Relaxed surfaces of PbRu3O8 (Immm)

Miller indices refer to the conventional cell with roughly a = 6.3 Å, b = 6.6 Å, c = 6.6 Å. A slab's termination, or an adsorbate's site, needn't be the most stable one. Unless it was free, the lattice is the bulk crystal's, which may come from another functional.

A (110) slab (48 O, 6 Pb and 18 Ru atoms, net moment 11.4 μB), relaxed in r2SCAN:
72
Lattice="5.6272 0 0 1.8381 10.5973 0 0 0 28.2174" pbc="T T F"
Pb 7.456 10.581 7.11
O 1.256 3.048 8.226
O 5.024 8.372 8.281
O 1.833 0.337 8.359
O 2.162 8.734 8.357
Ru 2.809 2.035 8.527
O 4.05 3.39 8.495
O 5.667 5.613 8.479
Ru 6.547 7.229 8.529
O 4.45 0.785 8.698
O 2.613 6.121 8.783
Ru 5.619 3.955 9.368
Ru 3.79 9.234 9.423
O 3.031 1.74 10.389
O 6.86 7.147 10.394
O 5.654 2.334 10.557
O 1.542 4.457 10.551
Ru 2.824 5.951 10.589
O 3.828 7.627 10.581
O 5.306 9.758 10.582
Ru 4.678 0.661 10.653
O 4.403 4.83 10.867
O 2.532 10.101 10.893
Pb 1.753 2.729 11.813
Pb 5.516 8.019 11.848
O 4.815 0.567 12.706
O 2.904 5.879 12.714
Ru 2.691 10 12.946
O 2.031 0.937 13.038
O 3.53 3.076 13.038
Ru 4.569 4.71 12.965
O 5.767 6.229 13.058
O 1.659 8.364 13.059
O 6.166 3.581 13.306
O 4.279 8.882 13.312
Ru 3.61 1.424 14.1
Ru 1.731 6.705 14.118
O 4.802 4.548 14.912
O 2.9 9.845 14.905
O 5.201 1.901 15.159
O 1.811 5.054 15.18
O 3.31 7.193 15.18
O 5.52 10.363 15.158
Ru 0.772 3.42 15.253
Ru 4.488 8.727 15.271
O 2.437 2.251 15.504
O 6.153 7.563 15.512
Pb 5.452 0.111 16.369
Pb 3.588 5.401 16.404
O 4.647 8.626 17.324
O 0.938 3.299 17.35
O 1.513 0.503 17.636
Ru 2.517 2.179 17.628
Ru 6.29 7.469 17.564
O 1.873 8.969 17.635
O 3.799 3.672 17.666
O 5.314 5.796 17.661
O 4.108 0.983 17.823
O 2.31 6.39 17.828
Ru 5.349 4.175 18.85
Ru 3.389 9.493 18.794
O 2.728 2.009 19.435
O 6.518 7.344 19.52
Ru 4.422 0.901 19.689
O 5.301 2.517 19.738
O 1.291 4.74 19.723
Ru 2.532 6.094 19.69
O 3.508 7.793 19.859
O 5.017 9.993 19.861
O 2.155 10.355 19.936
O 4.085 5.082 19.991
Pb 5.35 8.146 21.107

A (031) slab (40 O, 5 Pb and 15 Ru atoms, net moment 10 μB), relaxed in r2SCAN:
60
Lattice="6.4311 0 0 -3.2155 10.2636 0 0 0 24.8077" pbc="T T F"
O 5.087 0.687 6.086
O 0.662 3.726 7.033
Pb 3.01 4.984 7.262
Ru 4.347 1.368 7.409
O 4.608 3.157 7.788
O 3.143 7.494 8.201
O 0.005 7.596 8.199
Ru -0.173 4.207 8.451
O 3.199 0.689 8.57
O -1.531 5.472 8.563
O 1.474 5.33 8.867
Ru 1.51 7.243 9.288
Ru -1.635 7.292 9.303
Pb -0.077 0.343 9.497
O -1.475 9.057 9.936
O 1.461 9.059 9.952
O -0.01 3.3 10.09
O 3.219 3.401 10.29
O -0.063 6.849 10.41
O 3.236 6.826 10.549
Ru -0.044 10.223 10.464
O 1.764 1.229 10.832
O 4.675 1.169 10.861
Ru 1.667 3.038 11.379
Ru 4.684 3.014 11.395
O 1.744 4.917 11.941
O 4.694 4.912 11.954
O 0.004 9.559 12.266
O 3.23 9.556 12.282
Pb 0 6.139 12.404
Ru 3.216 6.139 12.404
O -0.004 2.72 12.542
O 3.201 2.723 12.526
O -1.744 7.362 12.867
O 1.737 7.367 12.853
Ru -1.667 9.241 13.429
Ru 1.747 9.265 13.412
O 4.972 0.846 13.947
O 1.452 0.787 13.975
Ru 0.044 2.056 14.344
O 3.195 5.453 14.259
O 0.063 5.429 14.397
O 3.212 8.878 14.518
O 0.01 8.978 14.717
O 1.475 3.222 14.872
O 4.97 3.22 14.855
Pb 3.293 1.672 15.31
Ru -1.51 5.036 15.52
Ru 1.635 4.987 15.504
O -1.474 6.948 15.941
O 0.016 1.326 16.238
O 1.531 6.807 16.245
Ru 0.173 8.072 16.357
O -0.005 4.682 16.609
O 3.288 4.785 16.606
O 1.823 9.122 17.02
Ru 5.299 0.647 17.398
Pb 3.421 7.295 17.546
O -0.662 8.552 17.775
O 4.559 1.328 18.722

A (132) slab (48 O, 6 Pb and 18 Ru atoms, net moment 10.3 μB), relaxed in r2SCAN with the first 26 atoms held:
72
Lattice="5.6272 0 0 2.01 13.9412 0 0 0 24.7839" pbc="T T F"
O 3.708 4.431 10.582
Ru 2.893 8.225 10.706
O 2.254 11.779 10.914
Pb 0 0 11.146
O 0.715 4.659 11.084
O 6.922 9.282 11.208
O 5.383 2.162 11.378
Ru 4.744 5.717 11.586
O 3.929 9.511 11.71
O 2.61 2.184 11.88
Ru 3.847 11.451 12.02
O 3.074 6.778 12.161
O 3.766 13.392 12.33
Ru 0.941 3.245 12.454
O 5.929 6.8 12.662
O 6.4 13.62 12.832
Pb 5.685 8.961 12.894
O 4.969 4.303 12.956
O 5.44 11.123 13.126
Ru 2.792 0.737 13.334
O 1.976 4.531 13.458
O 2.668 11.145 13.628
Ru 1.895 6.472 13.768
O 1.122 1.798 13.909
O 1.814 8.412 14.078
Ru 6.626 12.206 14.202
O 4.974 3.708 5.878
O 5.492 7.516 7.042
Ru 5.534 3.764 7.448
Pb 3.871 9.898 7.411
O 2.619 0.661 7.525
O 3.911 12.012 7.814
Ru 1.301 1.731 8.201
O 6.14 5.269 8.275
Pb 2.889 5.192 8.591
O 6.476 12.099 8.561
O 5.098 2.475 8.721
Ru 5.815 7.398 8.709
O 5.549 9.371 8.898
Ru 4.863 13.107 8.896
O 2.332 2.937 9.143
O 1.125 0.147 9.316
O 2.644 9.63 9.263
O 1.832 7.094 9.551
Ru 6.688 10.672 9.819
O 3.802 0.545 10.033
O 4.472 7.086 10.023
Ru 3.753 2.465 10.375
O 5.03 11.747 10.441
O 3.947 1.866 14.326
O 4.539 8.794 14.732
O 5.001 13.278 14.744
O 3.404 6.151 14.855
Ru 2.835 9.712 15.124
O 1.993 13.491 15.178
Pb 3.046 3.598 15.396
O 6.262 6.232 15.361
Ru 5.56 1.382 15.538
O 6.718 10.664 15.554
O 5.369 3.431 15.814
Ru 4.476 7.222 15.969
O 3.925 10.865 16.206
O 1.5 1.534 16.5
O 3.021 8.292 16.453
Ru 6.192 4.846 16.67
O 4.389 1.192 16.933
Ru 5.469 10.113 16.859
Pb 4.702 13.684 16.979
O 5.648 8.348 17.11
O 4.585 5.706 17.159
O 1.611 4.805 17.96
O 5.84 10.98 18.268

A (332) slab (64 O, 8 Pb and 24 Ru atoms, net moment 9.6 μB), relaxed in r2SCAN with the first 41 atoms held:
96
Lattice="9.2007 0 0 0.1052 10.755 0 0 0 27.6639" pbc="T T F"
O 5.511 0.38 11.642
O 5.929 6.104 11.631
Ru 2.353 3.913 11.753
O 7.977 1.722 11.876
O 8.396 7.445 11.865
O 3.377 2.278 12.139
Ru 1.237 7.33 12.107
Pb 0 0 12.446
O 3.193 7.193 12.397
O 6.113 3.562 12.495
Ru 8.069 3.425 12.785
O 5.929 8.477 12.753
O 0.91 3.31 13.028
O 1.329 9.033 13.017
Ru 6.953 6.842 13.139
O 3.377 4.651 13.262
O 3.795 10.375 13.25
O 7.977 5.208 13.525
Ru 5.837 10.26 13.493
Pb 4.6 2.929 13.832
O 7.793 10.123 13.783
O 1.513 6.491 13.881
O 1.224 0.651 14.139
Ru 3.468 6.354 14.171
O 5.824 1.208 14.402
O 5.511 6.239 14.413
Ru 2.353 9.772 14.525
O 8.29 2.549 14.636
O 7.977 7.581 14.647
Ru 1.132 2.434 14.879
O 3.377 8.137 14.911
O 3.087 2.297 15.169
Pb 9.201 5.859 15.218
O 6.113 9.421 15.267
O 5.824 3.581 15.525
Ru 8.069 9.284 15.557
O 1.224 4.137 15.788
O 0.91 9.169 15.799
Ru 6.848 1.946 15.911
O 3.69 5.478 16.022
O 3.377 10.51 16.033
O 5.449 8.894 6.858
O 2.712 8.159 8.05
Ru 6.234 9.567 8.167
O 8.025 9.171 8.25
O 1.364 10.628 8.41
O 6.011 0.486 8.709
O 8.017 6.697 9.219
Ru 2.181 9.247 9.242
O 8.551 1.655 9.271
Pb 9.211 4.815 9.386
Ru 1.243 1.462 9.464
O 3.239 1.252 9.689
O 6.187 8.529 9.73
O 6.051 2.707 9.992
Ru 8.137 8.286 10.004
Ru 7.044 1.106 10.288
O 1.426 3.122 10.302
O 0.952 8.323 10.344
Pb 4.324 7.097 10.448
O 3.555 9.478 10.469
O 3.906 4.46 10.635
O 8.07 10.178 10.718
Ru 5.8 4.295 10.805
O 1.581 0.377 11.026
O 7.847 4.292 11.021
O 1.35 5.578 11.257
Ru 3.573 0.484 11.353
Ru 5.666 5.408 16.223
O 7.851 0.289 16.417
O 7.611 5.315 16.51
O 1.334 1.597 16.672
Ru 3.333 1.516 16.838
O 1.304 6.514 16.819
O 5.798 7.116 16.954
O 5.286 1.378 17.08
Pb 5.104 9.63 17.181
Ru 2.201 4.842 17.322
O 7.782 2.766 17.365
O 8.286 8.32 17.382
Ru 1.151 8.36 17.66
O 3.25 3.182 17.787
O 5.975 4.628 18.039
O 3.181 8.317 17.978
Ru 8.026 4.489 18.172
Pb 9.116 1.082 18.269
O 0.694 4.317 18.371
Ru 6.802 7.483 18.468
O 1.212 9.93 18.452
O 3.267 5.443 18.968
O 7.884 6.132 19.063
O 1.403 7.321 19.205
Pb 4.676 3.691 19.433
Ru 3.312 7.249 19.462
O 5.31 7.286 19.517
O 3.25 7.811 21.055

A (121) slab (64 O, 8 Pb and 24 Ru atoms, net moment 12 μB), relaxed in r2SCAN:
96
Lattice="5.6272 0 0 0.1155 18.2607 0 0 0 25.2312" pbc="T T F"
O 0.19 15.339 6.061
O 1.049 9.407 6.668
O 5.71 18.176 7.084
Ru 0.111 16.387 7.374
O 2.548 0.032 7.607
Ru 1.074 1.184 7.992
Pb 1.032 4.436 8.236
Ru 0.978 10.162 8.155
O 2.16 6.704 8.314
Pb 2.022 13.611 8.267
O 5.209 2.376 8.473
O 5.098 11.114 8.498
O 1.598 15.958 8.491
O 2.34 2.552 8.625
O 2.359 11.318 8.684
O 4.526 15.977 8.776
Ru 2.916 17.205 9.148
O 4.743 6.999 9.345
Ru 3.004 7.707 9.426
O 1.312 0.134 9.548
O 1.38 8.947 9.569
O 3.733 13.326 9.758
O 3.942 0.398 9.864
Ru 3.842 2.399 9.862
O 3.839 4.286 9.932
Ru 3.823 11.314 10.016
O 3.886 9.38 10.126
O 0.789 13.606 10.14
O 0.836 4.637 10.377
Ru 4.799 14.755 10.483
Ru 4.764 5.653 10.735
O 3.157 16.003 10.857
O 5.39 2.209 11.138
Pb 5.553 0.015 11.225
O 3.125 6.853 11.17
O 5.433 11.248 11.155
Pb 5.671 9.053 11.349
O 0.37 16.098 11.281
O 2.607 2.299 11.543
O 2.633 11.363 11.582
O 0.325 6.917 11.659
Ru 1.016 12.575 11.846
Ru 0.994 3.432 11.974
O 5.039 13.703 12.104
O 5.063 4.55 12.338
Ru 1.988 15.995 12.406
O 1.826 17.955 12.432
O 2.064 14.045 12.533
O 1.784 8.793 12.699
O 2.022 4.883 12.799
Ru 1.86 6.843 12.825
O 4.297 0.028 12.893
O 4.436 9.135 13.127
Ru 2.738 1.145 13.257
Ru 2.832 10.263 13.385
O 1.215 11.475 13.649
O 3.523 15.921 13.572
O 1.125 2.278 13.688
Pb 3.804 13.785 13.883
Pb 3.807 4.562 14.006
O 3.479 6.74 13.95
O 3.97 2.368 14.094
O 4.043 11.59 14.076
O 0.723 15.985 14.061
O 0.692 6.835 14.374
Ru 4.711 17.185 14.496
Ru 4.677 8.083 14.748
O 3.012 18.201 14.854
O 3.059 9.232 15.091
O 5.59 13.458 15.105
Ru 5.652 11.524 15.215
O 5.521 0.292 15.299
Ru 5.517 2.178 15.369
O 5.418 4.179 15.368
O 0.115 9.512 15.473
O 2.421 4.443 15.683
O 2.468 13.891 15.663
Ru 0.844 15.131 15.805
O 4.732 15.839 15.886
Ru 0.932 5.633 16.083
O 4.949 6.861 16.455
O 1.489 11.52 16.548
O 1.393 2.025 16.606
O 2.25 6.88 16.74
O 4.378 11.724 16.733
O 4.151 2.201 16.759
O 1.688 16.134 16.917
Pb 2.7 0.142 16.995
Pb 1.826 9.227 16.964
Ru 2.87 12.676 17.077
Ru 2.658 3.394 17.239
O 1.185 4.545 17.625
Ru 3.737 6.452 17.857
O 3.765 4.662 18.147
O 2.799 13.431 18.563
O 3.658 7.499 19.171

A (121) slab (64 O, 8 Pb and 24 Ru atoms, net moment 13.3 μB), relaxed in r2SCAN:
96
Lattice="5.6272 0 0 0.1155 18.2607 0 0 0 25.2312" pbc="T T F"
O 0.128 15.277 6.133
O 0.89 9.403 6.701
O 5.736 18.154 7.023
Ru 5.716 16.392 7.398
O 2.544 0.031 7.61
Ru 1.068 1.189 7.997
O 2.437 7.173 8.085
Ru 0.979 10.213 8.15
Pb 1.976 13.627 8.264
Pb 1.786 4.692 8.382
O 5.181 2.235 8.492
O 5.166 11.265 8.53
O 1.601 15.954 8.485
O 2.351 2.483 8.631
O 2.419 11.337 8.599
O 4.534 15.991 8.817
Ru 2.895 17.21 9.161
O 4.818 6.948 9.309
O 1.26 0.1 9.536
Ru 3.104 7.851 9.508
O 1.384 9.056 9.605
O 3.719 4.333 9.737
Ru 3.874 2.336 9.838
O 3.715 13.369 9.775
O 3.909 0.35 9.927
O 3.972 9.426 10.003
Ru 3.836 11.392 9.988
O 0.778 13.616 10.167
O 0.795 4.589 10.346
Ru 4.801 14.77 10.518
Ru 4.783 5.617 10.669
O 3.161 16.006 10.864
O 5.422 2.167 11.112
O 3.039 6.782 11.066
O 5.419 11.263 11.183
Pb 0.093 9.07 11.345
O 0.377 16.095 11.339
Pb 5.664 18.252 11.269
O 2.648 2.31 11.539
O 2.628 11.359 11.556
O 0.277 6.911 11.67
Ru 1.006 12.573 11.862
Ru 0.997 3.39 11.965
O 5.038 13.708 12.145
O 5.008 4.456 12.243
Ru 2.029 16.013 12.413
O 1.869 17.968 12.439
O 2.051 14.062 12.548
O 1.798 8.776 12.683
O 1.979 4.87 12.792
Ru 1.819 6.825 12.819
O 4.351 0.122 12.989
O 4.437 9.13 13.086
Ru 2.736 1.188 13.266
Ru 2.842 10.265 13.369
O 3.571 15.927 13.562
O 1.085 2.267 13.692
O 1.22 11.479 13.675
O 3.471 6.743 13.892
Pb 3.755 13.768 13.886
Pb 3.812 4.586 13.963
O 4.056 11.575 14.048
O 3.937 2.41 14.119
O 0.809 16.056 14.165
O 0.687 6.832 14.367
Ru 4.693 17.221 14.562
Ru 4.674 8.068 14.713
O 3.053 18.249 14.885
O 3.07 9.223 15.064
Ru 5.639 11.446 15.243
O 5.503 13.412 15.228
O 5.451 4.227 15.304
Ru 5.486 2.241 15.394
O 0.013 0.244 15.495
O 0.133 9.469 15.456
O 2.464 13.783 15.626
O 2.473 4.478 15.695
Ru 0.744 14.987 15.723
O 4.657 15.89 15.922
Ru 0.953 5.629 16.07
O 4.942 6.847 16.414
O 1.381 2.094 16.6
O 1.429 11.501 16.632
O 4.178 2.342 16.739
O 2.247 6.884 16.746
O 4.309 11.573 16.701
Pb 2.062 18.146 16.849
Pb 1.872 9.211 16.967
Ru 2.869 12.625 17.081
O 1.411 15.665 17.146
Ru 2.664 3.389 17.235
O 1.189 4.546 17.621
Ru 3.76 6.446 17.834
O 3.74 4.684 18.208
O 2.958 13.435 18.53
O 3.72 7.561 19.099

A (213) slab (48 O, 6 Pb and 18 Ru atoms, net moment 5.2 μB), relaxed in r2SCAN with the first 28 atoms held:
72
Lattice="5.6272 0 0 1.6084 14.0849 0 0 0 24.1834" pbc="T T F"
O 4.219 13.64 10.027
O 6.171 6.674 10.053
O 1.122 1.509 10.696
O 4.797 8.476 10.67
O 3.977 1.934 10.964
O 1.804 8.8 11.117
Ru 5.57 3.057 11.227
Ru 4.572 6.586 11.22
Pb 3.561 10.1 11.227
Ru 2.549 13.614 11.233
O 5.317 11.4 11.336
O 1.536 4.181 11.489
O 4.391 4.606 11.757
O 2.324 11.724 11.783
O 2.902 6.559 12.426
O 6.578 13.526 12.401
O 5.757 6.984 12.694
O 3.585 13.85 12.848
Pb 3.733 1.065 12.957
Ru 2.721 4.579 12.963
Ru 1.723 8.107 12.957
Ru 6.352 11.636 12.951
O 5.489 2.365 13.066
O 3.316 9.231 13.22
O 2.496 2.689 13.513
O 6.171 9.656 13.487
O 1.123 4.491 14.131
O 4.683 11.609 14.157
O 2.419 10.955 6.352
O 3.022 7.095 6.537
Pb 5.403 0.176 6.958
O 4.627 5.33 7.59
O 5.525 12.712 7.724
O 5.405 8.259 7.938
O 1.569 1.011 8.012
Ru 3.896 7.195 7.994
Ru 2.585 10.54 7.952
Ru 4.379 3.545 8.143
O 4.225 1.606 8.152
Pb 1.394 5.361 8.473
O 2.589 8.72 8.519
O 2.659 3.384 8.818
O 6.642 10.557 9.02
O 3.895 11.062 9.158
Ru 2.617 1.467 9.397
O 5.704 3.639 9.385
Ru 6.38 8.543 9.542
Ru 5.492 12.24 9.466
O 3.413 6.42 9.605
O 7.037 13.24 9.781
O 1.864 12.01 14.403
Ru 0.914 2.622 14.641
O 3.881 4.745 14.579
Ru 3.41 13.01 14.718
O 1.589 7.526 14.798
Ru 4.676 9.698 14.786
O 3.399 0.103 15.025
O 0.651 0.608 15.163
O 4.634 7.781 15.366
O 4.704 2.445 15.664
Pb 5.9 5.804 15.71
Ru 2.914 7.62 16.04
O 3.068 9.559 16.032
Ru 4.708 0.625 16.232
O 1.888 2.906 16.246
Ru 3.397 3.97 16.189
O 5.725 10.154 16.171
O 3.377 12.537 16.459
O 2.666 5.835 16.593
Pb 1.89 10.989 17.225
O 4.271 4.07 17.646
O 4.875 0.21 17.832

A (013) slab (40 O, 5 Pb and 15 Ru atoms, net moment 3 μB), relaxed in r2SCAN with the first 24 atoms held:
60
Lattice="6.4311 0 0 -3.2155 10.3881 0 0 0 24.6525" pbc="T T F"
Ru 0 4.137 10.655
Pb 3.216 4.137 10.655
O 3.216 2.127 11.315
O 0 2.22 11.285
O -1.751 7.864 11.461
O 1.751 7.864 11.461
Ru 1.619 1.011 11.682
Ru 4.812 1.011 11.682
O 1.465 4.546 11.902
O 4.966 4.546 11.902
O 0 10.283 12.048
O 3.216 10.19 12.079
Pb 0 8.273 12.708
Ru 3.216 8.273 12.708
O 3.216 6.357 13.337
O 0 6.263 13.368
O 1.751 1.612 13.514
O 4.681 1.612 13.514
Ru 1.596 5.148 13.734
Ru 4.835 5.148 13.734
O -1.751 8.683 13.955
O 1.751 8.683 13.955
O 3.216 3.938 14.131
O 0 4.032 14.101
O 0 5.214 6.36
O 3.216 4.068 7.191
O 0 3.111 7.384
O -1.298 10.129 7.384
O 1.298 10.129 7.384
Ru -1.353 4.489 7.49
Ru 1.353 4.489 7.49
O -1.712 6.224 8.063
O 1.712 6.224 8.063
Pb 0 0.104 8.417
Ru 0 10.156 8.657
O 3.216 8.336 9.13
O 0 8.359 9.261
O 1.458 3.797 9.376
O 4.973 3.797 9.376
Ru -1.642 7.194 9.608
Ru 1.642 7.194 9.608
O 1.768 0.365 9.886
O 4.663 0.365 9.886
O 0 6.051 10.161
O 3.216 6.193 10.207
Ru 3.216 2.038 14.809
Pb 0 2.061 14.901
O 3.216 0.06 15.442
O -1.522 5.789 15.566
O 1.522 5.789 15.566
O 0 0.01 15.673
Ru -1.635 9.248 15.725
Ru 1.635 9.248 15.725
O 1.853 2.413 16.004
O 4.578 2.413 16.004
O 0 8.14 16.261
O 3.216 8.187 16.422
Ru 0 6.29 16.685
Pb 3.216 5.992 17.028
O 0 5.764 18.27

A (120) slab (56 O, 7 Pb and 21 Ru atoms, net moment 16.3 μB), relaxed in r2SCAN:
84
Lattice="6.4814 0 0 0 14.4474 0 0 0 25.2977" pbc="T T F"
O 0 12.193 7.263
O 1.871 14.038 7.73
O 4.61 14.038 7.73
Ru 0 14.189 7.738
O 0 1.65 8.085
Pb 0 5.786 8.13
Ru 3.241 12.991 8.471
O 0 9.532 8.619
O 3.241 2.268 8.734
Pb 3.241 9.592 8.777
O 1.302 4.11 8.891
O 5.179 4.11 8.891
Ru 0 11.395 8.917
O 1.973 11.54 8.949
O 4.508 11.54 8.949
Ru 3.241 4.152 9.086
O 0 13.338 9.434
O 3.241 6.031 9.544
Ru 0 2.747 9.574
O 0 6.627 10.097
O 3.241 13.881 10.151
O 1.307 1.528 10.433
O 5.174 1.528 10.433
O 1.932 8.493 10.414
O 4.549 8.493 10.414
Ru 0 8.638 10.446
Ru 3.241 1.403 10.457
O 3.241 3.346 10.78
O 0 10.623 10.895
Ru 3.241 7.206 11.118
Pb 0 0.024 11.274
O 0 3.777 11.49
O 3.241 11.073 11.592
Ru 0 5.746 11.898
O 1.932 5.911 11.886
O 4.549 5.911 11.886
O 1.301 12.886 11.996
Ru 3.241 12.948 12.016
O 5.18 12.886 11.996
O 0 7.716 12.161
O 3.241 0.561 12.416
Pb 3.241 4.361 12.649
Ru 0 11.585 12.649
O 3.241 8.161 12.882
O 0 1.006 13.136
Ru 3.241 10.222 13.281
O 1.301 10.283 13.301
O 5.18 10.283 13.301
O 1.932 2.811 13.412
O 4.549 2.811 13.412
Ru 0 2.976 13.4
O 3.241 12.096 13.705
O 0 4.945 13.807
Pb 0 8.699 14.024
Ru 3.241 1.516 14.18
O 0 12.546 14.402
O 3.241 5.376 14.518
Ru 3.241 7.319 14.84
Ru 0 0.084 14.852
O 1.932 0.229 14.884
O 4.549 0.229 14.884
O 1.307 7.194 14.864
O 5.174 7.194 14.864
O 3.241 9.288 15.146
O 0 2.095 15.2
Ru 0 5.975 15.724
O 3.241 2.691 15.754
O 0 9.832 15.863
Ru 3.241 4.57 16.211
O 1.973 11.629 16.349
O 4.508 11.629 16.349
O 1.302 4.612 16.406
O 5.179 4.612 16.406
Ru 0 11.774 16.381
Pb 3.241 13.578 16.52
O 3.241 6.454 16.564
O 0 13.637 16.679
Ru 3.241 10.178 16.827
Pb 0 2.936 17.167
O 0 7.072 17.213
Ru 0 8.98 17.559
O 1.871 9.131 17.568
O 4.61 9.131 17.568
O 0 10.976 18.035
